Relaxed surfaces of BaSi2O5 (C2/c)

Miller indices refer to the conventional cell with roughly a = 23.2 Å, b = 4.7 Å, c = 13.6 Å, beta = 97.6°. A slab's termination, or an adsorbate's site, needn't be the most stable one. Unless it was free, the lattice is the bulk crystal's, which may come from another functional.

A (001) slab (12 Ba, 60 O and 24 Si atoms), relaxed in r2SCAN:
96
Lattice="9.3144 0 0 -2.3286 11.6156 0 0 0 29.3372" pbc="T T F"
Ba 0.115 0.173 8.108
O 2.178 1.453 8.472
O 7.538 1.526 8.611
Ba 4.271 7.502 9.071
Ba -0.214 7.615 9.128
O 2.141 6.153 9.278
O 6.857 6.352 9.368
O 2.328 9.138 9.53
O 7.096 9.524 9.529
O 6.388 3.727 9.643
Si 6.765 2.147 9.834
O 1.407 3.635 9.834
Si 1.932 2.094 9.884
O 5.415 1.327 10.21
Si 6.417 5.177 10.345
Si 1.667 5.121 10.385
O 0.698 1.207 10.538
O 4.872 5.526 10.829
O 0.214 5.686 10.925
Si 1.886 9.651 10.955
Si 6.52 9.717 11.002
O 3.069 2.092 11.062
O 1.398 11.179 11.139
O 7.646 2.127 11.25
O 5.273 8.666 11.263
O 5.903 11.186 11.32
Si 4.326 1.078 11.379
O 0.583 8.712 11.396
Si 8.829 1.072 11.647
O 2.55 5.015 11.762
O 7.199 5.073 11.79
Si 4.047 5.464 12.249
O -1.751 9.435 12.225
O 2.955 9.413 12.179
Si -0.638 5.53 12.322
Si 4.302 8.597 12.6
Si -0.407 8.64 12.698
O 3.911 7.02 12.759
O 4.784 1.303 12.884
O -0.795 7.063 12.9
O -0.047 1.3 13.148
O 4.566 4.549 13.419
O -0.082 4.576 13.443
Ba 2.1 2.964 13.711
Ba 6.748 2.988 13.777
O 4.877 9.155 13.953
O 0.115 9.216 14.065
Ba 2.341 10.759 14.583
Ba 6.974 10.683 14.755
O 2.213 0.611 15.272
O 6.766 0.672 15.384
Ba 4.895 6.839 15.56
Ba 0.228 6.863 15.626
O 2.411 5.251 15.894
O 7.077 5.278 15.918
O 2.376 8.527 16.189
O 3.123 2.764 16.438
O 6.859 8.523 16.453
Si 2.736 1.186 16.639
O 7.732 2.806 16.578
Si 7.341 1.229 16.737
Si 2.966 4.297 17.016
O 4.08 0.392 17.112
Si 7.596 4.362 17.088
O 8.688 0.414 17.158
O 4.444 4.754 17.547
O -0.221 4.812 17.575
Si 2.814 8.755 17.69
O 1.745 1.114 17.941
Si 7.316 8.749 17.959
O 3.412 10.256 18.017
O 6.37 1.161 18.074
O 3.997 7.7 18.087
O -1.398 10.263 18.198
Si 5.123 0.11 18.335
O -0.74 7.735 18.275
Si 0.443 0.176 18.382
O 2.115 4.14 18.412
O 6.771 4.301 18.508
O 1.631 8.619 18.8
Si 5.226 4.649 18.992
Si 0.661 4.706 18.952
O 6.227 8.499 19.127
O 0.921 6.192 19.504
Si 0.397 7.732 19.453
Si 4.878 7.68 19.503
O 5.255 6.1 19.694
O 4.547 0.303 19.809
O 0.001 0.689 19.807
O 4.786 3.474 19.969
O 0.187 3.673 20.06
Ba 2.542 2.212 20.21
Ba 7.372 2.324 20.266
O 4.105 8.3 20.726
O 0.151 8.373 20.866
Ba 2.213 9.653 21.229

A (001) slab (6 Ba, 30 O and 12 Si atoms), relaxed in r2SCAN with the first 15 atoms held:
48
Lattice="4.6572 0 0 -2.3286 11.6156 0 0 0 28.6634" pbc="T T F"
Si -0.579 5.536 12.239
O -1.762 9.434 12.223
Si -0.412 8.615 12.633
O -0.829 7.044 12.835
O 0.03 1.329 13.03
O -0.033 4.61 13.398
Ba 2.106 3.024 13.805
O 0.156 9.173 13.995
Ba 2.329 10.721 14.669
O 2.173 0.654 15.342
Ba 0.222 6.802 15.532
O 2.362 5.217 15.94
O 2.299 8.498 16.307
O 3.157 2.782 16.502
Si 2.74 1.212 16.704
Ba 4.564 0.081 8.219
O 2.348 1.287 8.64
Ba -0.269 7.581 8.984
O 2.207 6.332 9.264
O 2.401 9.448 9.52
O 1.705 3.743 9.575
Si 1.903 2.168 9.9
O 0.438 1.563 10.314
Si 1.776 5.205 10.299
O 0.274 5.642 10.822
Si 1.856 9.688 11.007
O 1.347 11.23 11.142
O 2.795 2.041 11.26
O 0.551 8.717 11.275
Si 4.13 1.14 11.584
O 2.622 5.032 11.675
O 4.104 0.391 17.038
Si 2.934 4.306 17.109
O -0.25 4.813 17.577
Si 2.814 8.743 17.803
O 1.758 1.139 17.992
O -0.558 7.746 18.038
O -1.292 10.275 17.999
Si 0.462 0.14 18.328
O 2.066 4.149 18.471
Si 0.578 4.649 19.009
O 1.735 8.482 18.961
Si 0.391 7.706 19.415
O 0.766 6.131 19.606
O -0.107 0.562 19.721
O 0.069 3.551 20.019
Ba 2.594 2.12 20.359
O -0.318 8.366 20.665
